Relaxed structures: R-3m PtCoO2(0001) on P63/mmc C(0001)

3 cells of PtCoO2(0001) on 4 of C(0001), with [1-100] along [11-20]; the film is strained by +0.7% and +0.7% in the plane and −0.1% along its normal. The learned potential PET-MAD placed the film on the substrate, for up to three pairs of terminations. DFT then relaxed up to 6 Å on each side of the interface, with the rest of the substrate held and the rest of the film rigid, and the same atoms of each slab alone.

The interface (32 C, 6 Co, 12 O and 6 Pt atoms), relaxed in r2SCAN+rVV10:
56
Lattice="4.912 0 0 -2.456 4.2539 0 0 0 35.84" pbc="T T F"
C -0.019 1.413 6.549
C 2.437 1.413 6.549
C 1.209 2.122 6.549
C 3.665 2.122 6.549
C -1.247 3.541 6.549
C 1.209 3.541 6.549
C -0.019 4.249 6.549
C 2.437 4.249 6.549
C 1.222 0.707 10.052
C 3.678 0.707 10.052
C 1.222 2.125 10.052
C 3.678 2.125 10.052
C -0.006 2.834 10.052
C 2.45 2.834 10.052
C -0.006 4.252 10.052
C 2.45 4.252 10.052
C 0.019 0.004 13.542
C 2.475 0.004 13.544
C 0.016 1.423 13.542
C 2.472 1.423 13.542
C -1.209 2.131 13.542
C 1.247 2.13 13.542
C -1.212 3.55 13.542
C 1.245 3.55 13.543
C 3.71 2.05 16.942
C 1.227 0.648 16.974
C 3.709 0.65 16.954
C 1.226 2.051 16.968
C 0.012 2.752 16.952
C 2.469 4.201 16.972
C 2.471 2.765 17.229
C 0.015 4.183 17.228
Pt 2.513 2.736 19.416
Pt 0.062 4.151 19.417
Pt 0.09 1.293 19.515
O 0.066 1.311 21.491
O 2.522 2.728 21.484
O 0.069 4.145 21.484
Co 1.709 1.31 22.44
Co -0.755 2.733 22.439
Co 1.701 4.141 22.44
O 3.34 1.31 23.398
O 0.886 2.729 23.398
O -1.57 4.145 23.399
Pt 3.344 1.311 25.402
Pt 0.888 2.729 25.402
Pt -1.568 4.147 25.402
O 3.35 1.312 27.372
O 0.894 2.73 27.372
O -1.562 4.148 27.372
Co 0.074 1.312 28.361
Co 2.53 2.73 28.361
Co 0.074 4.148 28.361
O 1.712 1.312 29.225
O -0.744 2.73 29.225
O 1.712 4.148 29.225

The strained slab of R-3m PtCoO2(0001) alone (6 Co, 12 O and 6 Pt atoms), relaxed in r2SCAN+rVV10:
24
Lattice="4.912 0 0 -2.456 4.2539 0 0 0 23.04" pbc="T T F"
Pt 0.067 1.312 6.656
Pt 2.523 2.73 6.656
Pt 0.067 4.148 6.656
O 0.065 1.308 8.681
O 2.521 2.726 8.681
O 0.065 4.144 8.681
Co 1.702 1.308 9.637
Co -0.754 2.726 9.637
Co 1.703 4.144 9.637
O 3.34 1.309 10.6
O 0.884 2.727 10.6
O -1.572 4.145 10.6
Pt 3.343 1.309 12.601
Pt 0.887 2.727 12.601
Pt -1.569 4.145 12.601
O 3.349 1.31 14.572
O 0.893 2.728 14.572
O -1.563 4.146 14.572
Co 0.073 1.31 15.56
Co 2.529 2.728 15.56
Co 0.073 4.146 15.56
O 1.71 1.31 16.424
O -0.746 2.728 16.424
O 1.71 4.146 16.424

The interface (32 C, 6 Co, 12 O and 6 Pt atoms), relaxed in r2SCAN+rVV10:
56
Lattice="4.912 0 0 -2.456 4.2539 0 0 0 38.4" pbc="T T F"
C -0.019 1.413 7.609
C 2.437 1.413 7.609
C 1.209 2.122 7.609
C 3.665 2.122 7.609
C -1.247 3.541 7.609
C 1.209 3.541 7.609
C -0.019 4.249 7.609
C 2.437 4.249 7.609
C 1.222 0.707 11.113
C 3.678 0.707 11.113
C 1.222 2.125 11.112
C 3.678 2.125 11.112
C -0.006 2.834 11.113
C 2.45 2.834 11.113
C -0.006 4.252 11.112
C 2.45 4.252 11.112
C 2.416 0.038 14.589
C 4.872 0.038 14.589
C -0.042 1.457 14.588
C 2.414 1.457 14.588
C 1.188 2.165 14.589
C 3.644 2.165 14.589
C -1.27 3.584 14.588
C 1.186 3.584 14.588
C 2.384 0.06 18.031
C 4.84 0.06 18.032
C 1.154 0.77 18.031
C 3.611 0.771 18.031
C 1.157 2.188 18.031
C 3.613 2.187 18.032
C -0.074 2.898 18.032
C 2.382 2.897 18.031
O 3.093 0.145 20.936
O 0.633 1.565 20.935
O 3.093 2.985 20.936
Co 4.729 0.147 21.829
Co 2.273 1.565 21.826
Co -0.183 2.983 21.829
O 1.455 0.148 22.813
O 3.91 1.565 22.814
O 1.455 2.982 22.814
Pt 1.454 0.148 24.793
Pt 3.91 1.565 24.793
Pt 1.454 2.983 24.793
O 1.455 0.147 26.795
O 3.91 1.565 26.795
O 1.455 2.983 26.795
Co 3.092 0.147 27.748
Co 0.636 1.565 27.748
Co 3.092 2.983 27.748
O 4.729 0.147 28.677
O 2.273 1.565 28.677
O -0.183 2.983 28.677
Pt 4.731 0.167 30.771
Pt 2.275 1.585 30.771
Pt -0.181 3.003 30.771

The strained slab of R-3m PtCoO2(0001) alone (6 Co, 12 O and 6 Pt atoms), relaxed in r2SCAN+rVV10:
24
Lattice="4.912 0 0 -2.456 4.2539 0 0 0 23.04" pbc="T T F"
O 3.091 0.15 6.6
O 0.635 1.568 6.6
O 3.091 2.986 6.6
Co 4.728 0.15 7.474
Co 2.272 1.568 7.474
Co -0.184 2.986 7.474
O 1.454 0.15 8.467
O 3.91 1.568 8.467
O 1.454 2.986 8.467
Pt 1.454 0.151 10.446
Pt 3.91 1.569 10.446
Pt 1.454 2.987 10.445
O 1.454 0.153 12.447
O 3.91 1.571 12.447
O 1.454 2.989 12.447
Co 3.092 0.152 13.4
Co 0.636 1.57 13.4
Co 3.092 2.988 13.4
O 4.729 0.153 14.329
O 2.272 1.571 14.329
O -0.184 2.989 14.329
Pt 4.731 0.172 16.423
Pt 2.275 1.59 16.423
Pt -0.181 3.008 16.423
